Relaxed structures from a DFT study of these cases:
- the reaction O-H* + HfCp2Me2 → O-Hf(C5H5)Me2* + CpH (HfCp2Me2 = bis(cyclopentadienyl)dimethylhafnium) on amorphous SiO2 with 4.1 OH per nm²
- the reaction O-H* + HfCp2Me2 → O-Hf(C5H5)2Me* + CH4 (HfCp2Me2 = bis(cyclopentadienyl)dimethylhafnium) on amorphous SiO2 with 4.1 OH per nm²
- bis(cyclopentadienyl)dimethylhafnium adsorbed on amorphous SiO2 with 4.1 OH per nm²

They can include metastable forms and reference structures, such as a clean host or a free molecule. Learned potentials proposed many of the starting structures, and made any amorphous part.

A slab (C12H28HfO60Si29), relaxed in r2SCAN+rVV10 with the first 34 atoms held:
130
Lattice="12.0481 0 0 -0.1842 12.0409 0 0 0 32.5" pbc="T T F"
H 6.495 8.504 6
H 1.397 2.37 6.221
H 5.891 4.253 6.189
H 11.44 11.547 6.236
O 0.269 11.59 6.618
O 0.771 2.226 6.933
O 8.161 3.645 7.092
H 10.634 4.226 7.212
Si 6.606 3.958 7.436
Si 6.571 8.685 7.449
Si 0.771 0.764 7.654
O 7.192 10.182 7.744
H 2.94 4.14 7.884
Si 9.444 3.98 8.027
O 5.941 2.668 8.148
O 7.549 7.546 8.092
O 5.076 8.57 8.086
O 2.237 0.405 8.21
O 6.488 5.182 8.481
O 9.145 0.083 8.704
O 11.695 0.874 8.784
O 9.067 5.368 8.81
O 3.884 10.753 8.875
O 9.703 2.679 8.951
Si 7.654 6.183 8.968
Si 7.948 10.878 9
Si 3.326 0.06 9.346
Si 10.2 1.178 9.301
Si 4.285 9.267 9.312
O 8.806 9.659 9.647
O 2.968 8.441 9.835
O 6.863 11.426 10.101
O 5.329 9.28 10.562
O 2.308 11.819 10.685
Si 3.016 4.3 9.329
O 3.022 5.895 9.467
O 4.473 1.163 9.663
Si 5.368 2.515 9.673
O 4.379 3.742 9.992
O 1.796 3.61 10.148
O 7.316 6.418 10.535
Si 2.846 7.024 10.577
O 6.526 2.632 10.821
O 10.363 1.1 10.901
Si 9.199 9.465 11.211
O 1.396 6.788 11.273
O 10.694 9.983 11.459
O 11.728 3.287 11.566
O 4.119 7.039 11.596
Si 1.295 3.323 11.662
O 8.998 7.953 11.713
Si 7.118 11.489 11.706
O 9.052 3.18 11.791
Si 10.46 2.356 11.927
Si 4.96 8.409 11.916
O 7.984 0.862 12.005
Si 7.619 2.43 12.011
Si 7.65 7.079 11.967
Si 2.013 0.295 12.135
O 8.185 10.356 12.1
O 1.958 1.93 12.199
O 0.335 11.8 12.35
O 6.404 7.997 12.492
O 1.699 4.584 12.641
Si 1.166 6.13 12.743
O 5.887 11.347 12.748
Si 11.445 10.566 12.763
O 3.978 9.282 12.851
O 7.922 6.038 13.168
O 0.285 9.318 13.28
O 2.769 11.648 13.266
O 10.744 1.808 13.413
O 11.713 6.142 13.367
O 7.152 2.722 13.536
O 1.961 7.185 13.706
O 10.384 11.178 13.835
Si 3.378 10.305 13.954
H 3.249 2.931 14.35
Si 1.185 8.485 14.336
H 3.667 5.684 14.441
Si 5.969 11.283 14.4
Si 10.343 0.641 14.463
H 8.028 10.431 14.606
Si 8.253 6.454 14.72
O 9.703 7.211 14.697
O 8.768 0.837 14.755
Si 11.2 6.658 14.845
Si 7.461 1.805 14.875
O 2.291 9.52 14.875
O 7.123 10.243 14.882
O 4.573 10.705 14.945
O 6.258 0.73 14.999
H 0.803 3.753 15.077
H 7.042 8.318 15.161
C 2.756 2.702 15.282
H 5.504 3.932 15.264
C 4.127 5.667 15.415
O 7.137 7.381 15.39
O 0.144 7.834 15.397
O 8.447 5.096 15.602
C 1.473 3.144 15.666
O 11.192 0.749 15.819
C 5.111 4.747 15.849
H 11.963 1.327 15.899
O 11.175 5.416 15.9
H 7.731 3.661 16.034
H 9.346 5.005 15.963
O 7.488 2.722 16.18
C 3.299 1.943 16.343
H 4.276 1.484 16.355
C 3.893 6.578 16.47
H 3.203 7.407 16.459
H 11.875 5.381 16.571
C 1.211 2.637 16.972
Hf 3.1 4.293 17.215
C 5.473 5.08 17.172
C 2.335 1.887 17.378
H 1.13 6.517 17.425
H 0.319 2.808 17.556
C 4.716 6.209 17.555
H 6.179 4.547 17.789
C 1.445 5.63 17.983
H 2.451 1.379 18.321
H 0.555 5.123 18.376
H 4.746 6.693 18.519
H 1.949 6.045 18.868
H 4.53 2.858 19.231
C 3.781 3.657 19.252
H 2.928 3.277 19.824
H 4.217 4.486 19.818

A slab (C12H28HfO60Si29), relaxed in r2SCAN+rVV10 with the first 34 atoms held:
130
Lattice="12.0481 0 0 -0.1842 12.0409 0 0 0 32.5" pbc="T T F"
H 6.495 8.504 6
H 1.397 2.37 6.221
H 5.891 4.253 6.189
H 11.44 11.547 6.236
O 0.269 11.59 6.618
O 0.771 2.226 6.933
O 8.161 3.645 7.092
H 10.634 4.226 7.212
Si 6.606 3.958 7.436
Si 6.571 8.685 7.449
Si 0.771 0.764 7.654
O 7.192 10.182 7.744
H 2.94 4.14 7.884
Si 9.444 3.98 8.027
O 5.941 2.668 8.148
O 7.549 7.546 8.092
O 5.076 8.57 8.086
O 2.237 0.405 8.21
O 6.488 5.182 8.481
O 9.145 0.083 8.704
O 11.695 0.874 8.784
O 9.067 5.368 8.81
O 3.884 10.753 8.875
O 9.703 2.679 8.951
Si 7.654 6.183 8.968
Si 7.948 10.878 9
Si 3.326 0.06 9.346
Si 10.2 1.178 9.301
Si 4.285 9.267 9.312
O 8.806 9.659 9.647
O 2.968 8.441 9.835
O 6.863 11.426 10.101
O 5.329 9.28 10.562
O 2.308 11.819 10.685
Si 3.018 4.302 9.331
O 3.009 5.897 9.467
O 4.471 1.166 9.663
Si 5.368 2.516 9.671
O 4.387 3.75 9.987
O 1.811 3.607 10.164
O 7.308 6.423 10.531
Si 2.85 7.024 10.583
O 6.529 2.627 10.816
O 10.352 1.088 10.901
Si 9.199 9.466 11.213
O 1.413 6.79 11.302
O 11.732 3.267 11.546
O 10.689 9.986 11.483
O 4.134 7.035 11.585
Si 1.297 3.318 11.673
O 8.994 7.952 11.709
Si 7.116 11.486 11.704
O 9.053 3.174 11.785
Si 10.46 2.35 11.92
Si 4.958 8.408 11.915
O 7.973 0.859 12.022
Si 7.618 2.43 12.008
Si 7.642 7.084 11.96
Si 2.016 0.292 12.137
O 8.189 10.36 12.104
O 1.965 1.928 12.222
O 0.334 11.807 12.347
O 6.407 8.013 12.492
O 1.663 4.573 12.669
O 5.878 11.324 12.734
Si 1.164 6.13 12.77
Si 11.452 10.572 12.779
O 3.965 9.268 12.852
O 7.896 6.035 13.157
O 0.303 9.329 13.288
O 2.763 11.631 13.269
O 10.75 1.807 13.405
O 11.693 6.175 13.356
O 7.153 2.733 13.53
O 1.956 7.166 13.754
O 10.416 11.2 13.874
Si 3.371 10.288 13.96
H 3.799 4.692 14.406
Si 1.177 8.476 14.358
Si 5.969 11.263 14.383
Si 10.344 0.669 14.482
H 3.921 2.052 14.619
H 8.028 10.397 14.566
Si 8.208 6.459 14.707
O 9.646 7.236 14.676
O 8.777 0.88 14.789
Si 11.146 6.684 14.825
Si 7.441 1.818 14.868
H 5.431 4.336 14.945
O 2.288 9.512 14.894
O 7.128 10.229 14.871
O 4.578 10.687 14.939
O 6.268 0.71 14.972
H 1.453 3.04 14.96
C 4.489 4.807 15.249
H 6.996 8.313 15.153
H 4.697 5.876 15.373
O 7.077 7.373 15.382
O 0.09 7.853 15.392
C 3.348 2.023 15.532
O 8.381 5.113 15.61
C 2.041 2.529 15.709
O 11.155 0.866 15.858
H 0.055 1.036 15.862
H 9.291 5.003 15.946
O 11.066 5.443 15.877
H 7.646 3.671 16.031
H 1.546 5.285 16.062
O 7.404 2.732 16.176
H 11.852 5.321 16.438
C 3.789 1.506 16.773
H 4.746 1.047 16.956
C 1.667 2.315 17.061
Hf 3.611 3.963 17.125
C 1.847 5.355 17.115
H 6.501 5.218 17.28
H 2.061 6.401 17.334
H 0.729 2.6 17.514
C 2.744 1.681 17.715
H 1.028 5.029 17.768
C 5.74 4.948 17.994
H 4.557 6.819 18.133
H 6.19 2.819 18.445
C 4.717 5.801 18.454
C 5.566 3.683 18.606
H 2.76 1.367 18.746
C 3.916 5.079 19.368
C 4.441 3.772 19.467
H 3.043 5.454 19.88
H 4.058 2.982 20.093

A slab (C12H28HfO60Si29), relaxed in r2SCAN+rVV10 with the first 34 atoms held:
130
Lattice="12.0481 0 0 -0.1842 12.0409 0 0 0 32.5" pbc="T T F"
H 6.495 8.504 6
H 1.397 2.37 6.221
H 5.891 4.253 6.189
H 11.44 11.547 6.236
O 0.269 11.59 6.618
O 0.771 2.226 6.933
O 8.161 3.645 7.092
H 10.634 4.226 7.212
Si 6.606 3.958 7.436
Si 6.571 8.685 7.449
Si 0.771 0.764 7.654
O 7.192 10.182 7.744
H 2.94 4.14 7.884
Si 9.444 3.98 8.027
O 5.941 2.668 8.148
O 7.549 7.546 8.092
O 5.076 8.57 8.086
O 2.237 0.405 8.21
O 6.488 5.182 8.481
O 9.145 0.083 8.704
O 11.695 0.874 8.784
O 9.067 5.368 8.81
O 3.884 10.753 8.875
O 9.703 2.679 8.951
Si 7.654 6.183 8.968
Si 7.948 10.878 9
Si 3.326 0.06 9.346
Si 10.2 1.178 9.301
Si 4.285 9.267 9.312
O 8.806 9.659 9.647
O 2.968 8.441 9.835
O 6.863 11.426 10.101
O 5.329 9.28 10.562
O 2.308 11.819 10.685
Si 3.016 4.3 9.33
O 3.019 5.895 9.472
O 4.474 1.163 9.662
Si 5.369 2.515 9.674
O 4.38 3.742 9.991
O 1.796 3.609 10.147
O 7.315 6.418 10.535
Si 2.845 7.026 10.58
O 6.525 2.631 10.825
O 10.365 1.1 10.901
Si 9.2 9.463 11.209
O 1.396 6.793 11.279
O 10.699 9.975 11.45
O 11.729 3.288 11.568
O 4.118 7.042 11.599
Si 1.295 3.324 11.662
O 8.999 7.95 11.711
Si 7.122 11.489 11.706
O 9.053 3.181 11.787
Si 10.46 2.356 11.927
Si 4.961 8.41 11.917
O 7.99 0.861 12.003
Si 7.622 2.428 12.012
Si 7.65 7.078 11.966
Si 2.011 0.296 12.134
O 8.188 10.354 12.099
O 1.959 1.931 12.2
O 0.332 11.802 12.344
O 6.406 7.998 12.492
O 1.7 4.586 12.64
Si 1.167 6.132 12.749
Si 11.45 10.561 12.752
O 5.892 11.351 12.751
O 3.982 9.286 12.853
O 7.921 6.037 13.167
O 0.301 9.318 13.264
O 2.768 11.651 13.266
O 10.742 1.805 13.412
O 11.715 6.141 13.377
O 7.166 2.717 13.541
O 1.963 7.183 13.715
O 10.378 11.163 13.819
Si 3.381 10.31 13.955
Si 1.189 8.49 14.333
H 3.215 2.838 14.391
H 3.676 5.62 14.404
Si 5.973 11.287 14.403
Si 10.359 0.624 14.454
H 8.03 10.431 14.618
Si 8.251 6.457 14.718
O 9.698 7.219 14.693
O 8.786 0.829 14.765
Si 11.196 6.672 14.849
Si 7.48 1.801 14.88
O 2.295 9.523 14.876
O 7.123 10.241 14.884
O 4.573 10.716 14.945
O 6.271 0.731 15.006
H 0.804 3.824 15.018
H 7.036 8.319 15.159
C 2.685 2.672 15.316
H 5.457 3.832 15.276
C 4.133 5.613 15.38
O 7.131 7.381 15.387
O 0.137 7.854 15.392
C 1.422 3.204 15.649
O 8.448 5.102 15.603
O 11.265 0.682 15.774
C 5.087 4.673 15.838
H 11.894 1.397 15.94
O 11.173 5.445 15.921
H 7.742 3.662 16.032
H 9.342 5.022 15.978
O 7.52 2.719 16.183
C 3.152 1.92 16.417
C 3.922 6.554 16.413
H 3.259 7.404 16.38
H 4.102 1.407 16.472
H 11.883 5.415 16.581
C 1.093 2.756 16.961
Hf 3.059 4.311 17.208
C 5.456 5.026 17.155
C 2.16 1.957 17.425
H 1.153 6.595 17.412
H 0.198 3 17.513
C 4.73 6.185 17.509
H 6.146 4.488 17.785
C 1.463 5.712 17.98
H 2.219 1.474 18.387
H 0.57 5.248 18.419
H 4.771 6.689 18.462
H 2.009 6.135 18.838
H 4.433 2.835 19.236
C 3.727 3.672 19.248
H 2.86 3.345 19.834
H 4.208 4.488 19.795

A slab (C12H28HfO60Si29), relaxed in r2SCAN+rVV10 with the first 34 atoms held:
130
Lattice="12.0481 0 0 -0.1842 12.0409 0 0 0 32.5" pbc="T T F"
H 6.495 8.504 6
H 1.397 2.37 6.221
H 5.891 4.253 6.189
H 11.44 11.547 6.236
O 0.269 11.59 6.618
O 0.771 2.226 6.933
O 8.161 3.645 7.092
H 10.634 4.226 7.212
Si 6.606 3.958 7.436
Si 6.571 8.685 7.449
Si 0.771 0.764 7.654
O 7.192 10.182 7.744
H 2.94 4.14 7.884
Si 9.444 3.98 8.027
O 5.941 2.668 8.148
O 7.549 7.546 8.092
O 5.076 8.57 8.086
O 2.237 0.405 8.21
O 6.488 5.182 8.481
O 9.145 0.083 8.704
O 11.695 0.874 8.784
O 9.067 5.368 8.81
O 3.884 10.753 8.875
O 9.703 2.679 8.951
Si 7.654 6.183 8.968
Si 7.948 10.878 9
Si 3.326 0.06 9.346
Si 10.2 1.178 9.301
Si 4.285 9.267 9.312
O 8.806 9.659 9.647
O 2.968 8.441 9.835
O 6.863 11.426 10.101
O 5.329 9.28 10.562
O 2.308 11.819 10.685
Si 3.012 4.296 9.33
O 3.012 5.892 9.457
O 4.472 1.164 9.66
Si 5.363 2.516 9.666
O 4.382 3.747 9.987
O 1.805 3.597 10.158
O 7.32 6.423 10.535
Si 2.852 7.019 10.571
O 6.536 2.63 10.793
O 10.349 1.092 10.903
Si 9.2 9.477 11.216
O 1.408 6.783 11.278
O 10.684 10.001 11.506
O 11.733 3.269 11.558
O 4.135 7.028 11.576
Si 1.301 3.309 11.674
O 9.001 7.963 11.716
Si 7.106 11.49 11.704
O 9.048 3.179 11.777
Si 10.456 2.354 11.923
Si 4.96 8.401 11.912
O 7.954 0.865 12.036
Si 7.611 2.44 11.992
Si 7.655 7.087 11.962
Si 2.016 0.281 12.144
O 8.181 10.364 12.105
O 1.957 1.915 12.217
O 0.341 11.782 12.376
O 6.407 7.997 12.494
O 1.694 4.571 12.65
Si 1.183 6.121 12.746
O 5.866 11.312 12.727
Si 11.425 10.582 12.821
O 3.967 9.255 12.851
O 7.942 6.046 13.16
O 2.774 11.622 13.267
O 10.72 1.821 13.413
O 11.719 6.133 13.357
O 0.218 9.314 13.374
O 7.109 2.775 13.496
O 1.963 7.178 13.714
O 10.37 11.238 13.883
Si 3.37 10.275 13.96
Si 1.171 8.457 14.373
Si 5.95 11.271 14.377
Si 10.294 0.701 14.501
H 8.016 10.407 14.498
Si 8.252 6.432 14.718
O 8.724 0.97 14.798
Si 7.355 1.857 14.832
Si 11.207 6.6 14.846
O 9.709 7.166 14.76
O 6.208 0.732 14.938
O 2.282 9.5 14.885
O 7.137 10.273 14.875
O 4.575 10.668 14.943
H 7.015 8.274 15.184
O 7.119 7.336 15.398
O 0.158 7.75 15.431
O 8.391 5.055 15.585
O 11.178 0.837 15.836
H 9.297 4.898 15.907
O 11.117 5.316 15.853
H 7.573 3.737 15.967
H 11.88 4.76 16.023
O 7.248 2.814 16.12
H 10.756 1.266 16.599
H 4.734 2.271 16.592
H 4.949 3.978 16.952
H 9.509 2.984 17.324
H 9.148 1.242 17.43
C 4.913 2.98 17.404
H 7.125 11.617 17.38
H 4.747 0.292 17.711
H 6.93 5.632 17.819
C 9.109 2.193 17.971
H 4.032 2.951 18.057
C 6.689 12.037 18.275
C 5.527 0.365 18.451
Hf 6.855 2.513 18.583
C 6.982 5.047 18.725
H 9.767 2.112 18.844
H 9.161 4.686 18.976
C 8.153 4.551 19.333
H 4.844 4.87 19.311
C 7.565 0.26 19.485
C 5.878 4.649 19.517
H 8.614 0.09 19.665
C 5.385 0.89 19.757
H 4.473 1.274 20.187
C 6.645 0.799 20.401
C 7.777 3.811 20.477
C 6.364 3.893 20.598
H 8.448 3.298 21.148
H 6.865 1.104 21.412
H 5.766 3.45 21.38

A slab (C12H28HfO60Si29), relaxed in r2SCAN+rVV10 with the first 34 atoms held:
130
Lattice="12.0481 0 0 -0.1842 12.0409 0 0 0 32.5" pbc="T T F"
H 6.495 8.504 6
H 1.397 2.37 6.221
H 5.891 4.253 6.189
H 11.44 11.547 6.236
O 0.269 11.59 6.618
O 0.771 2.226 6.933
O 8.161 3.645 7.092
H 10.634 4.226 7.212
Si 6.606 3.958 7.436
Si 6.571 8.685 7.449
Si 0.771 0.764 7.654
O 7.192 10.182 7.744
H 2.94 4.14 7.884
Si 9.444 3.98 8.027
O 5.941 2.668 8.148
O 7.549 7.546 8.092
O 5.076 8.57 8.086
O 2.237 0.405 8.21
O 6.488 5.182 8.481
O 9.145 0.083 8.704
O 11.695 0.874 8.784
O 9.067 5.368 8.81
O 3.884 10.753 8.875
O 9.703 2.679 8.951
Si 7.654 6.183 8.968
Si 7.948 10.878 9
Si 3.326 0.06 9.346
Si 10.2 1.178 9.301
Si 4.285 9.267 9.312
O 8.806 9.659 9.647
O 2.968 8.441 9.835
O 6.863 11.426 10.101
O 5.329 9.28 10.562
O 2.308 11.819 10.685
Si 3.015 4.296 9.332
O 3.016 5.892 9.46
O 4.472 1.164 9.661
Si 5.366 2.515 9.669
O 4.385 3.747 9.989
O 1.807 3.597 10.16
O 7.317 6.422 10.533
Si 2.854 7.02 10.573
O 6.533 2.624 10.806
O 10.35 1.093 10.903
Si 9.198 9.468 11.213
O 1.414 6.79 11.283
O 10.686 9.991 11.489
O 11.732 3.271 11.555
O 4.138 7.029 11.578
Si 1.3 3.314 11.677
O 8.999 7.957 11.714
Si 7.109 11.488 11.702
O 9.048 3.175 11.787
Si 10.459 2.356 11.922
Si 4.961 8.403 11.912
O 7.962 0.86 12.037
Si 7.611 2.434 12.007
Si 7.652 7.081 11.964
Si 2.009 0.286 12.14
O 8.183 10.361 12.104
O 1.956 1.917 12.215
O 0.331 11.79 12.367
O 6.409 8.003 12.491
O 1.683 4.577 12.649
Si 1.178 6.125 12.75
O 5.863 11.315 12.718
Si 11.432 10.571 12.798
O 3.966 9.258 12.852
O 7.925 6.039 13.16
O 11.702 6.174 13.321
O 0.246 9.319 13.344
O 2.758 11.624 13.273
O 10.737 1.818 13.413
O 7.125 2.756 13.517
O 1.964 7.175 13.725
O 10.367 11.206 13.869
Si 3.363 10.275 13.957
Si 1.167 8.454 14.366
H 7.993 10.35 14.43
Si 5.954 11.265 14.367
Si 10.306 0.68 14.468
Si 8.22 6.445 14.722
O 9.671 7.204 14.734
O 8.749 0.926 14.8
Si 11.166 6.622 14.81
O 7.13 10.248 14.848
O 6.232 0.721 14.936
Si 7.393 1.844 14.862
H 4.245 2.571 14.906
O 2.277 9.501 14.889
O 4.567 10.687 14.937
H 6.99 8.298 15.151
C 3.406 3.06 15.38
O 7.071 7.357 15.363
O 0.121 7.774 15.408
H 4.074 5.18 15.523
O 8.358 5.089 15.611
H 1.957 1.389 15.67
C 3.313 4.435 15.696
O 11.241 0.894 15.775
C 2.201 2.435 15.777
H 11.834 4.715 15.799
O 11.077 5.32 15.78
H 9.277 4.922 15.888
H 7.559 3.69 16.061
O 7.31 2.748 16.173
C 2.068 4.657 16.319
C 1.376 3.413 16.372
H 11.099 0.319 16.529
H 1.733 5.593 16.742
H 4.686 0.606 16.759
H 0.43 3.21 16.856
H 5.764 4.664 17.538
C 4.421 0.953 17.745
Hf 3.35 3.181 17.908
H 2.334 0.206 17.996
H 4.48 5.747 18.058
C 4.909 4.75 18.217
C 3.176 0.752 18.395
H 6.242 2.053 18.381
C 5.248 1.702 18.611
H 1.561 5.011 19.108
H 5.309 4.719 19.235
C 1.873 3.998 19.386
H 0.958 3.405 19.493
C 3.243 1.37 19.664
C 4.517 1.963 19.791
H 2.451 1.406 20.395
H 2.326 4.056 20.381
H 4.86 2.547 20.632

A slab (C12H28HfO60Si29), relaxed in r2SCAN+rVV10 with the first 34 atoms held:
130
Lattice="12.0481 0 0 -0.1842 12.0409 0 0 0 32.5" pbc="T T F"
H 6.495 8.504 6
H 1.397 2.37 6.221
H 5.891 4.253 6.189
H 11.44 11.547 6.236
O 0.269 11.59 6.618
O 0.771 2.226 6.933
O 8.161 3.645 7.092
H 10.634 4.226 7.212
Si 6.606 3.958 7.436
Si 6.571 8.685 7.449
Si 0.771 0.764 7.654
O 7.192 10.182 7.744
H 2.94 4.14 7.884
Si 9.444 3.98 8.027
O 5.941 2.668 8.148
O 7.549 7.546 8.092
O 5.076 8.57 8.086
O 2.237 0.405 8.21
O 6.488 5.182 8.481
O 9.145 0.083 8.704
O 11.695 0.874 8.784
O 9.067 5.368 8.81
O 3.884 10.753 8.875
O 9.703 2.679 8.951
Si 7.654 6.183 8.968
Si 7.948 10.878 9
Si 3.326 0.06 9.346
Si 10.2 1.178 9.301
Si 4.285 9.267 9.312
O 8.806 9.659 9.647
O 2.968 8.441 9.835
O 6.863 11.426 10.101
O 5.329 9.28 10.562
O 2.308 11.819 10.685
Si 3.009 4.295 9.331
O 3.007 5.891 9.46
O 4.473 1.165 9.663
Si 5.364 2.519 9.668
O 4.379 3.748 9.987
O 1.803 3.592 10.159
O 7.319 6.422 10.535
Si 2.851 7.02 10.573
O 6.536 2.65 10.797
O 10.352 1.091 10.902
Si 9.202 9.476 11.215
O 1.411 6.783 11.285
O 10.692 9.985 11.495
O 11.735 3.263 11.57
O 4.137 7.029 11.575
Si 1.303 3.304 11.676
O 8.999 7.963 11.715
Si 7.111 11.492 11.704
O 9.058 3.175 11.801
Si 10.463 2.342 11.934
Si 4.96 8.403 11.911
O 7.955 0.873 12.005
Si 7.612 2.445 11.995
Si 7.652 7.089 11.961
Si 2.017 0.277 12.144
O 8.191 10.372 12.104
O 1.958 1.91 12.222
O 0.344 11.77 12.366
O 6.408 8.006 12.49
O 1.697 4.565 12.651
Si 1.185 6.114 12.75
O 5.877 11.327 12.74
Si 11.444 10.556 12.806
O 3.971 9.259 12.853
O 7.929 6.055 13.166
O 0.248 9.291 13.346
O 2.77 11.62 13.271
O 10.745 1.791 13.419
O 11.718 6.13 13.351
O 7.112 2.76 13.506
O 1.972 7.158 13.727
O 10.399 11.198 13.884
Si 3.367 10.272 13.962
Si 1.179 8.442 14.372
Si 5.947 11.281 14.39
Si 10.291 0.66 14.484
H 8.018 10.453 14.585
O 8.702 0.869 14.699
Si 8.227 6.471 14.721
O 9.7 7.177 14.749
Si 7.388 1.825 14.826
Si 11.193 6.601 14.835
O 2.283 9.491 14.888
O 7.123 10.274 14.896
O 4.568 10.677 14.946
O 6.201 0.741 14.965
H 7.026 8.351 15.148
O 7.109 7.411 15.371
O 0.148 7.748 15.422
O 8.326 5.112 15.618
O 11.089 5.312 15.835
O 11.096 0.858 15.862
H 9.24 4.911 15.884
H 7.546 3.72 15.964
H 11.842 4.73 15.965
O 7.433 2.755 16.137
H 4.721 3.086 16.642
H 10.556 0.919 16.667
H 5.694 4.546 16.779
H 4.767 0.514 17.089
H 8.507 0.565 17.249
C 5.251 3.727 17.357
H 9.446 2.01 17.713
C 8.686 1.292 18.047
H 4.491 4.188 18
C 5.079 0.659 18.111
H 9.211 4.539 18.201
H 6.657 11.361 18.297
H 6.797 5.678 18.439
Hf 6.761 2.496 18.614
C 6.172 0.038 18.744
H 9.089 0.741 18.904
H 3.608 2.15 18.861
C 4.466 1.526 19.048
C 8.483 4.335 18.971
C 7.217 4.938 19.099
C 8.647 3.415 20.037
C 6.264 0.543 20.062
H 9.509 2.792 20.208
C 6.578 4.37 20.226
C 5.188 1.448 20.253
H 5.588 4.613 20.579
H 7.006 0.268 20.795
C 7.477 3.444 20.816
H 4.965 1.99 21.158
H 7.294 2.855 21.701

A slab (H12O60Si29), relaxed in r2SCAN+rVV10 with the first 34 atoms held:
101
Lattice="12.0481 0 0 -0.1842 12.0409 0 0 0 32.5" pbc="T T F"
H 6.495 8.504 6
H 1.397 2.37 6.221
H 5.891 4.253 6.189
H 11.44 11.547 6.236
O 0.269 11.59 6.618
O 0.771 2.226 6.933
O 8.161 3.645 7.092
H 10.634 4.226 7.212
Si 6.606 3.958 7.436
Si 6.571 8.685 7.449
Si 0.771 0.764 7.654
O 7.192 10.182 7.744
H 2.94 4.14 7.884
Si 9.444 3.98 8.027
O 5.941 2.668 8.148
O 7.549 7.546 8.092
O 5.076 8.57 8.086
O 2.237 0.405 8.21
O 6.488 5.182 8.481
O 9.145 0.083 8.704
O 11.695 0.874 8.784
O 9.067 5.368 8.81
O 3.884 10.753 8.875
O 9.703 2.679 8.951
Si 7.654 6.183 8.968
Si 7.948 10.878 9
Si 3.326 0.06 9.346
Si 10.2 1.178 9.301
Si 4.285 9.267 9.312
O 8.806 9.659 9.647
O 2.968 8.441 9.835
O 6.863 11.426 10.101
O 5.329 9.28 10.562
O 2.308 11.819 10.685
Si 3.016 4.295 9.329
O 3.015 5.892 9.454
O 4.471 1.164 9.661
Si 5.367 2.515 9.67
O 4.384 3.747 9.988
O 1.807 3.597 10.158
O 7.322 6.42 10.536
Si 2.854 7.018 10.568
O 6.529 2.628 10.809
O 10.353 1.096 10.902
Si 9.197 9.473 11.215
O 1.411 6.781 11.275
O 10.684 9.994 11.5
O 11.73 3.278 11.553
O 4.137 7.026 11.574
Si 1.298 3.309 11.671
O 9.001 7.961 11.716
Si 7.108 11.492 11.704
O 9.043 3.181 11.779
Si 10.452 2.363 11.916
Si 4.961 8.4 11.91
O 7.967 0.864 12.028
Si 7.609 2.436 12.009
Si 7.656 7.082 11.966
Si 2.013 0.279 12.143
O 8.182 10.364 12.104
O 1.948 1.913 12.219
O 0.338 11.777 12.376
O 6.407 7.997 12.491
O 1.692 4.568 12.651
Si 1.181 6.119 12.741
O 5.866 11.324 12.726
O 3.965 9.254 12.846
Si 11.429 10.569 12.813
O 7.941 6.049 13.169
O 11.717 6.143 13.345
O 2.769 11.621 13.268
O 10.727 1.825 13.405
O 0.229 9.306 13.361
O 7.132 2.754 13.522
O 1.969 7.169 13.713
O 10.374 11.214 13.886
Si 3.373 10.274 13.955
Si 1.177 8.449 14.365
Si 5.954 11.277 14.379
Si 10.303 0.693 14.47
H 8.009 10.402 14.462
Si 8.239 6.453 14.729
O 8.742 0.918 14.794
Si 11.199 6.605 14.834
O 9.705 7.18 14.755
Si 7.387 1.844 14.873
O 2.282 9.497 14.88
O 7.138 10.263 14.853
O 4.576 10.669 14.937
O 6.224 0.727 14.955
H 7.025 8.326 15.137
O 7.113 7.391 15.372
O 0.156 7.752 15.423
O 8.355 5.1 15.625
O 11.248 0.953 15.758
O 11.111 5.318 15.834
H 9.262 4.918 15.921
H 11.869 4.749 15.984
H 7.554 3.693 16.064
O 7.332 2.748 16.183
H 11.182 0.376 16.52
